Relaxed structures from a DFT study of these cases:
- an inhibitor layer of (dimethylamino)trimethylsilane (bound by SiMe3(NMe2) → SiC5H14N* + ½ H2) on bare TiN(100)
- a full inhibitor layer of (dimethylamino)trimethylsilane (bound by SiMe3(NMe2) → SiC5H14N* + ½ H2) on bare TiN(100)

They can include metastable forms and reference structures, such as a clean host or a free molecule. Learned potentials proposed many of the starting structures, and made any amorphous part.

A slab (C15H42N83Si3Ti80), relaxed in r2SCAN+rVV10 with the first 80 atoms held:
223
Lattice="13.3585 0 0 0 13.3585 0 0 0 25" pbc="T T F"
N 0 0 6
N 6.679 0 6
Ti 4.676 0.668 6
Ti 11.355 0.668 6
N 2.672 1.336 6
N 9.351 1.336 6
Ti 0.668 2.004 6
Ti 7.347 2.004 6
N 5.343 2.672 6
N 12.023 2.672 6
Ti 3.34 3.34 6
Ti 10.019 3.34 6
N 1.336 4.008 6
N 8.015 4.008 6
Ti 6.011 4.676 6
Ti 12.691 4.676 6
N 4.008 5.343 6
N 10.687 5.343 6
Ti 2.004 6.011 6
Ti 8.683 6.011 6
N 0 6.679 6
N 6.679 6.679 6
Ti 4.676 7.347 6
Ti 11.355 7.347 6
N 2.672 8.015 6
N 9.351 8.015 6
Ti 0.668 8.683 6
Ti 7.347 8.683 6
N 5.343 9.351 6
N 12.023 9.351 6
Ti 3.34 10.019 6
Ti 10.019 10.019 6
N 1.336 10.687 6
N 8.015 10.687 6
Ti 6.011 11.355 6
Ti 12.691 11.355 6
N 4.008 12.023 6
N 10.687 12.023 6
Ti 2.004 12.691 6
Ti 8.683 12.691 6
Ti 0 0 8.112
Ti 6.679 0 8.112
N 4.676 0.668 8.112
N 11.355 0.668 8.112
Ti 2.672 1.336 8.112
Ti 9.351 1.336 8.112
N 0.668 2.004 8.112
N 7.347 2.004 8.112
Ti 5.343 2.672 8.112
Ti 12.023 2.672 8.112
N 3.34 3.34 8.112
N 10.019 3.34 8.112
Ti 1.336 4.008 8.112
Ti 8.015 4.008 8.112
N 6.011 4.676 8.112
N 12.691 4.676 8.112
Ti 4.008 5.343 8.112
Ti 10.687 5.343 8.112
N 2.004 6.011 8.112
N 8.683 6.011 8.112
Ti 0 6.679 8.112
Ti 6.679 6.679 8.112
N 4.676 7.347 8.112
N 11.355 7.347 8.112
Ti 2.672 8.015 8.112
Ti 9.351 8.015 8.112
N 0.668 8.683 8.112
N 7.347 8.683 8.112
Ti 5.343 9.351 8.112
Ti 12.023 9.351 8.112
N 3.34 10.019 8.112
N 10.019 10.019 8.112
Ti 1.336 10.687 8.112
Ti 8.015 10.687 8.112
N 6.011 11.355 8.112
N 12.691 11.355 8.112
Ti 4.008 12.023 8.112
Ti 10.687 12.023 8.112
N 2.004 12.691 8.112
N 8.683 12.691 8.112
N 0.002 0.001 10.25
N 6.682 -0.001 10.25
Ti 4.693 0.639 10.232
Ti 11.37 0.638 10.235
N 2.676 1.337 10.235
N 9.358 1.337 10.236
Ti 0.651 1.974 10.23
Ti 7.338 1.973 10.226
N 5.344 2.667 10.239
N 12.022 2.674 10.241
Ti 3.341 3.336 10.224
Ti 10.028 3.352 10.241
N 1.33 4 10.24
N 8.017 4 10.239
Ti 6.021 4.678 10.217
Ti 12.686 4.713 10.233
N 4.002 5.341 10.239
Ti 1.978 6.019 10.219
Ti 8.701 6.011 10.223
N 0.001 6.68 10.249
N 6.682 6.68 10.236
Ti 4.669 7.342 10.217
Ti 11.374 7.318 10.232
N 2.672 8.021 10.24
N 9.36 8.021 10.233
Ti 0.657 8.654 10.224
Ti 7.343 8.684 10.222
N 5.343 9.358 10.238
N 12.026 9.354 10.24
Ti 3.35 10.04 10.232
Ti 10.032 10.035 10.236
N 1.334 10.683 10.237
N 8.015 10.686 10.236
Ti 6.01 11.388 10.235
Ti 12.693 11.393 10.232
Ti 1.993 12.703 10.233
Ti 8.671 12.694 10.232
N 10.685 5.342 10.252
N 4.001 12.025 10.253
N 10.681 12.023 10.253
Ti 2.664 1.344 12.229
Ti 9.341 1.341 12.227
Ti 5.349 2.675 12.226
Ti 12.032 2.673 12.231
Ti 1.346 4.013 12.222
Ti 8.016 4.009 12.226
Ti 4.015 5.338 12.225
Ti 6.672 6.68 12.222
Ti 2.669 8.011 12.229
Ti 9.343 8.021 12.222
Ti 5.341 9.343 12.228
Ti 12.026 9.347 12.224
Ti 1.347 10.687 12.22
Ti 8.021 10.683 12.224
N 4.674 0.68 12.339
N 11.354 0.679 12.343
N 12.695 4.665 12.348
N 11.354 7.359 12.346
N 12.694 11.342 12.349
Ti 4.016 12.024 12.349
Ti 10.693 12.022 12.348
N 2 12.686 12.334
N 8.678 12.687 12.335
N 0.672 2.013 12.369
N 7.349 2.014 12.374
N 3.343 3.34 12.395
N 10.018 3.334 12.389
N 6.013 4.677 12.388
Ti 10.677 5.355 12.35
N 2.018 6.005 12.355
N 8.669 6.014 12.351
N 4.674 7.343 12.388
N 0.674 8.69 12.367
N 7.346 8.68 12.387
N 3.34 10.009 12.379
N 10.021 10.011 12.383
N 6.013 11.343 12.354
Ti 13.356 6.669 12.475
Ti 6.67 13.349 12.479
Ti 13.35 13.346 12.481
H 2.464 0.47 14.449
H 9.159 0.493 14.449
H 9.064 7.143 14.575
H 6.357 9.932 14.553
H 12.965 9.891 14.55
H 11.877 3.067 14.653
C 13.345 6.554 14.685
H 1.924 11.379 14.713
H 8.581 11.417 14.716
N 3.849 12.244 14.73
N 10.521 12.246 14.731
C 6.572 13.324 14.704
C 13.261 13.282 14.701
H 4.128 0.98 14.85
H 8.547 4.845 14.816
N 10.511 5.607 14.75
H 10.756 7.706 14.763
H 10.832 0.974 14.853
C 3.353 0.243 15.047
C 10.043 0.251 15.049
H 13.016 0.94 15.031
H 6.295 0.982 15.016
H 0.228 3.395 14.96
H 9.815 3.627 15.044
H 1 6.23 14.96
H 3.24 10.244 15.035
H 9.88 10.256 15.027
C 10.025 6.961 15.079
H 13.227 7.565 15.093
H 0.892 13.087 15.115
H 7.564 13.165 15.129
C 2.881 11.253 15.227
C 9.538 11.27 15.227
C 12.575 3.575 15.331
C 9.524 4.649 15.278
Si 12.169 5.409 15.483
C 6.034 10.322 15.521
C 12.669 10.296 15.522
Si 5.475 12.117 15.524
Si 12.145 12.098 15.523
H 5.259 9.662 15.92
H 11.894 9.652 15.947
H 3.045 0.32 16.098
H 9.735 0.333 16.099
H 9.842 7.075 16.155
H 0.184 10.186 16.173
H 6.892 10.23 16.195
H 12.485 3.065 16.295
H 2.688 11.376 16.302
H 9.351 11.389 16.303
H 9.395 4.75 16.363
C 11.98 5.735 17.33
C 5.215 12.486 17.356
C 11.894 12.479 17.355
H 4.939 0.167 17.54
H 11.631 0.165 17.533
H 11.773 6.785 17.549
H 11.213 5.125 17.815
H 12.933 5.496 17.811
H 4.468 11.845 17.833
H 11.14 11.851 17.838
H 6.162 12.312 17.876
H 12.84 12.299 17.872
